Relaxed structures from a DFT study of CH3NC(CH3)NCH2 adsorbed on Al/Co-terminated CoAl(110)

They can include metastable forms and reference structures, such as a clean host or a free molecule. Learned potentials proposed many of the starting structures, and made any amorphous part.

A slab (Al32C4Co32H8N2), relaxed in rev-vdW-DF2 with the first 32 atoms held:
78
Lattice="9.8332 0 0 -3.2777 9.2708 0 0 0 25" pbc="T T F"
Al 0 0 6
Co 2.458 0 6
Al 4.917 0 6
Co 7.375 0 6
Co -0.819 2.318 6
Al 1.639 2.318 6
Co 4.097 2.318 6
Al 6.555 2.318 6
Al -1.639 4.635 6
Co 0.819 4.635 6
Al 3.278 4.635 6
Co 5.736 4.635 6
Co -2.458 6.953 6
Al 0 6.953 6
Co 2.458 6.953 6
Al 4.917 6.953 6
Co 0.819 1.159 8.007
Al 3.278 1.159 8.007
Co 5.736 1.159 8.007
Al 8.194 1.159 8.007
Al 0 3.477 8.007
Co 2.458 3.477 8.007
Al 4.917 3.477 8.007
Co 7.375 3.477 8.007
Co -0.819 5.794 8.007
Al 1.639 5.794 8.007
Co 4.097 5.794 8.007
Al 6.555 5.794 8.007
Al -1.639 8.112 8.007
Co 0.819 8.112 8.007
Al 3.278 8.112 8.007
Co 5.736 8.112 8.007
Al 0 0 10.002
Al 4.904 -0.001 10
Co 7.353 0.011 10.017
Al 1.628 2.318 10.009
Co 9.01 2.313 9.997
Al -1.636 4.633 10.002
Co 0.815 4.636 9.984
Al 3.282 4.638 9.989
Co 5.739 4.622 10.016
Al 0.002 6.944 10.022
Co -2.445 6.952 9.994
Co 2.45 6.96 9.99
Al 4.937 6.953 10
Co -0.804 9.265 10.021
Co 4.111 2.318 10.058
Al 6.551 2.314 10.059
Co 0.799 1.13 11.936
Co 2.466 3.512 11.894
Co 7.428 3.503 11.939
Co -0.816 5.757 11.937
Co 4.113 5.781 11.896
Co 5.78 8.125 11.933
Co 5.709 1.003 12.033
Co 0.892 8.086 12.009
Al 3.177 1.222 12.122
Al 8.194 1.158 12.133
Al 0.036 3.454 12.142
Al 1.659 5.775 12.099
Al 6.566 5.814 12.121
Al 3.39 8.031 12.059
Al -1.613 8.1 12.117
Al 4.955 3.518 12.272
N 4.604 1.104 13.624
C 1.779 9.038 13.594
H 0.867 8.254 13.675
N 4.853 3.256 14.266
H 2.485 8.753 14.392
C 4.713 2.019 14.649
H 4.798 5.298 14.672
C 4.752 4.348 15.224
H 3.798 4.318 15.777
H 5.586 4.319 15.944
C 4.5 1.585 16.063
H 4.51 0.492 16.151
H 3.521 1.951 16.418
H 5.269 2.01 16.724

A slab (Al32C4Co32H8N2), relaxed in rev-vdW-DF2 with the first 32 atoms held:
78
Lattice="9.8332 0 0 -3.2777 9.2708 0 0 0 25" pbc="T T F"
Al 0 0 6
Co 2.458 0 6
Al 4.917 0 6
Co 7.375 0 6
Co -0.819 2.318 6
Al 1.639 2.318 6
Co 4.097 2.318 6
Al 6.555 2.318 6
Al -1.639 4.635 6
Co 0.819 4.635 6
Al 3.278 4.635 6
Co 5.736 4.635 6
Co -2.458 6.953 6
Al 0 6.953 6
Co 2.458 6.953 6
Al 4.917 6.953 6
Co 0.819 1.159 8.007
Al 3.278 1.159 8.007
Co 5.736 1.159 8.007
Al 8.194 1.159 8.007
Al 0 3.477 8.007
Co 2.458 3.477 8.007
Al 4.917 3.477 8.007
Co 7.375 3.477 8.007
Co -0.819 5.794 8.007
Al 1.639 5.794 8.007
Co 4.097 5.794 8.007
Al 6.555 5.794 8.007
Al -1.639 8.112 8.007
Co 0.819 8.112 8.007
Al 3.278 8.112 8.007
Co 5.736 8.112 8.007
Al 4.908 0.019 9.984
Co 7.379 0.002 9.992
Co -0.807 2.307 10.01
Co 4.081 2.338 9.992
Al 6.544 2.337 10.007
Al -1.629 4.632 9.999
Co 0.831 4.617 10.002
Al 3.273 4.638 10.031
Co 5.734 4.665 10.019
Al 0.012 6.939 9.994
Co 2.466 6.942 9.983
Al 4.903 6.942 10.01
Co 7.367 6.964 10.047
Co -0.84 9.261 10.011
Al 6.553 9.267 10.039
Al 1.623 2.299 10.063
Co 5.673 1.208 11.925
Co 7.358 3.524 11.927
Co -0.78 5.76 11.908
Co 0.827 8.142 11.882
Co 2.46 3.493 11.972
Co 4.069 5.886 12.044
Co 5.531 8.192 11.978
Co 0.691 1.052 12.085
Al 3.255 1.181 12.068
Al 8.076 1.237 12.085
Al 4.918 3.536 12.12
Al 1.637 5.822 12.134
Al -1.511 8.047 12.133
Al 3.163 8.185 12.057
Al -0.005 3.44 12.151
Al 6.659 5.829 12.174
N 5.943 7.059 13.573
N -2.376 8.934 13.621
C 4.718 6.327 13.911
C 6.143 8.406 13.88
H 4.983 5.434 14.5
H 3.996 6.924 14.486
H 2.709 0.219 14.55
C 1.66 0.039 14.833
H 4.28 8.866 14.914
H 8.793 0.858 15
C 5.359 9.041 15.005
H 1.269 0.954 15.303
H -1.635 8.481 15.562
H 5.69 8.645 15.982

A slab (Al32C4Co32H8N2), relaxed in rev-vdW-DF2 with the first 32 atoms held:
78
Lattice="9.8332 0 0 -3.2777 9.2708 0 0 0 25" pbc="T T F"
Al 0 0 6
Co 2.458 0 6
Al 4.917 0 6
Co 7.375 0 6
Co -0.819 2.318 6
Al 1.639 2.318 6
Co 4.097 2.318 6
Al 6.555 2.318 6
Al -1.639 4.635 6
Co 0.819 4.635 6
Al 3.278 4.635 6
Co 5.736 4.635 6
Co -2.458 6.953 6
Al 0 6.953 6
Co 2.458 6.953 6
Al 4.917 6.953 6
Co 0.819 1.159 8.007
Al 3.278 1.159 8.007
Co 5.736 1.159 8.007
Al 8.194 1.159 8.007
Al 0 3.477 8.007
Co 2.458 3.477 8.007
Al 4.917 3.477 8.007
Co 7.375 3.477 8.007
Co -0.819 5.794 8.007
Al 1.639 5.794 8.007
Co 4.097 5.794 8.007
Al 6.555 5.794 8.007
Al -1.639 8.112 8.007
Co 0.819 8.112 8.007
Al 3.278 8.112 8.007
Co 5.736 8.112 8.007
Co 2.468 0.002 10.019
Co 7.355 0.006 10.005
Co -0.823 2.329 9.985
Al 1.64 2.315 9.993
Co 4.097 2.31 10.048
Al 6.561 2.324 10.025
Al -1.629 4.64 10.022
Co 0.819 4.638 9.989
Al 3.276 4.643 10.009
Co 5.748 4.626 10.006
Co 7.376 6.946 9.998
Al -0.001 6.95 10.001
Co 2.458 6.956 9.997
Al 4.914 6.952 10.006
Al 6.555 9.258 10.005
Al 4.915 0.005 10.054
Co 0.843 1.149 11.896
Co 2.441 3.457 11.899
Co -0.79 5.801 11.94
Co 4.123 5.809 11.935
Co 0.805 8.048 11.932
Co 5.734 8.069 11.938
Co 5.838 1.198 11.997
Co 7.425 3.415 12.022
Al 8.28 1.107 12.066
Al 0.014 3.469 12.119
Al 4.877 3.52 12.101
Al 1.672 5.766 12.14
Al 6.579 5.762 12.121
Al -1.655 8.096 12.123
Al 3.27 8.115 12.142
Al 3.287 1.103 12.293
N 5.56 2.27 13.64
C 6.793 3.031 13.9
N 3.526 1.401 14.234
H 7.53 2.413 14.445
H 6.599 3.942 14.492
H 1.579 0.763 14.62
C 4.631 2.009 14.611
C 2.434 1.179 15.176
H 2.098 2.116 15.649
H 2.717 0.456 15.958
C 4.872 2.499 16.003
H 4.602 3.568 16.071
H 5.934 2.411 16.265
H 4.269 1.949 16.733

A slab (Al32C4Co32H8N2), relaxed in rev-vdW-DF2 with the first 32 atoms held:
78
Lattice="9.8332 0 0 -3.2777 9.2708 0 0 0 25" pbc="T T F"
Al 0 0 6
Co 2.458 0 6
Al 4.917 0 6
Co 7.375 0 6
Co -0.819 2.318 6
Al 1.639 2.318 6
Co 4.097 2.318 6
Al 6.555 2.318 6
Al -1.639 4.635 6
Co 0.819 4.635 6
Al 3.278 4.635 6
Co 5.736 4.635 6
Co -2.458 6.953 6
Al 0 6.953 6
Co 2.458 6.953 6
Al 4.917 6.953 6
Co 0.819 1.159 8.007
Al 3.278 1.159 8.007
Co 5.736 1.159 8.007
Al 8.194 1.159 8.007
Al 0 3.477 8.007
Co 2.458 3.477 8.007
Al 4.917 3.477 8.007
Co 7.375 3.477 8.007
Co -0.819 5.794 8.007
Al 1.639 5.794 8.007
Co 4.097 5.794 8.007
Al 6.555 5.794 8.007
Al -1.639 8.112 8.007
Co 0.819 8.112 8.007
Al 3.278 8.112 8.007
Co 5.736 8.112 8.007
Co 2.456 0.007 9.999
Al 4.932 0.01 10.008
Al 1.626 2.317 10.011
Co 4.069 2.338 10.018
Al 6.541 2.309 9.988
Co 9.011 2.304 9.993
Co 0.818 4.628 10.014
Al 3.281 4.637 10.037
Co 5.727 4.632 10.006
Al 8.177 4.65 10.047
Co -2.43 6.934 10.022
Al 0.002 6.949 10.03
Al 4.928 6.947 10.01
Co 2.474 6.97 9.965
Al -3.272 9.263 10.034
Co 4.11 9.263 9.991
Co 5.767 1.189 11.94
Co 7.274 3.402 11.924
Co 0.852 8.137 11.92
Co 5.737 8.066 11.944
Co 0.915 1.152 12.026
Al -0.196 3.494 11.975
Co 4.125 5.827 11.958
Al 1.712 5.854 11.963
Al 3.378 1.125 12.08
Al 8.212 1.117 12.109
Co 2.363 3.382 12.065
Co -0.771 5.847 12.138
Al 6.573 5.757 12.149
Al -1.634 8.125 12.073
Al 4.858 3.487 12.166
Al 3.29 8.142 12.158
N 0.929 3.559 13.525
C 1.625 2.328 13.633
H 0.848 1.425 13.697
N 0.022 5.601 13.966
C 0.809 4.622 14.394
H 2.282 2.193 14.503
H -1.237 7.082 14.749
H 0.484 7.537 14.714
C -0.219 6.707 14.907
H 2.393 3.907 15.639
C 1.566 4.626 15.686
H 1.995 5.617 15.889
H -0.128 6.382 15.954
H 0.92 4.351 16.535

A slab (Al32C4Co32H8N2), relaxed in rev-vdW-DF2 with the first 32 atoms held:
78
Lattice="9.8332 0 0 -3.2777 9.2708 0 0 0 25" pbc="T T F"
Al 0 0 6
Co 2.458 0 6
Al 4.917 0 6
Co 7.375 0 6
Co -0.819 2.318 6
Al 1.639 2.318 6
Co 4.097 2.318 6
Al 6.555 2.318 6
Al -1.639 4.635 6
Co 0.819 4.635 6
Al 3.278 4.635 6
Co 5.736 4.635 6
Co -2.458 6.953 6
Al 0 6.953 6
Co 2.458 6.953 6
Al 4.917 6.953 6
Co 0.819 1.159 8.007
Al 3.278 1.159 8.007
Co 5.736 1.159 8.007
Al 8.194 1.159 8.007
Al 0 3.477 8.007
Co 2.458 3.477 8.007
Al 4.917 3.477 8.007
Co 7.375 3.477 8.007
Co -0.819 5.794 8.007
Al 1.639 5.794 8.007
Co 4.097 5.794 8.007
Al 6.555 5.794 8.007
Al -1.639 8.112 8.007
Co 0.819 8.112 8.007
Al 3.278 8.112 8.007
Co 5.736 8.112 8.007
Co 2.456 0.001 10.004
Al 4.907 0.007 10.035
Co 7.379 0.007 10.017
Co -0.818 2.321 10.006
Al 1.647 2.318 10.003
Co 4.118 2.302 10.016
Al 6.561 2.311 10.02
Co 0.828 4.634 9.993
Al 3.28 4.622 10.035
Co 5.726 4.638 9.991
Al -1.626 4.654 10.005
Co 2.454 6.927 9.968
Al 4.914 6.947 10.02
Al -0.01 6.953 9.995
Co 7.352 6.983 10.012
Al 0.001 0.006 10.053
Co 0.879 1.212 11.946
Co 2.452 3.433 11.945
Co 7.381 3.522 11.892
Co -0.786 5.833 11.943
Co 0.773 8.042 11.93
Al 3.171 8.088 11.935
Co 5.787 1.207 12.026
Co 4.162 5.813 12.041
Co 5.678 8.049 12.023
Al 8.293 1.175 12.126
Al 0.005 3.515 12.13
Al 4.9 3.502 12.095
Al 1.665 5.759 12.126
Al 6.621 5.779 12.072
Al 3.325 1.121 12.153
Al -1.676 8.135 12.166
N 4.542 8 13.638
N 7.189 0.96 13.754
C 4.298 6.571 13.916
H 7.291 3.017 14.161
C 3.894 8.966 14.303
H 5.163 6.156 14.458
H 3.392 6.404 14.515
C 7.021 2.087 14.693
H 5.981 2.194 15.038
H 2.135 8.267 15.295
H 7.698 1.984 15.558
C 3.133 8.661 15.557
H 6.262 0.287 16.166
H 3.652 7.9 16.153
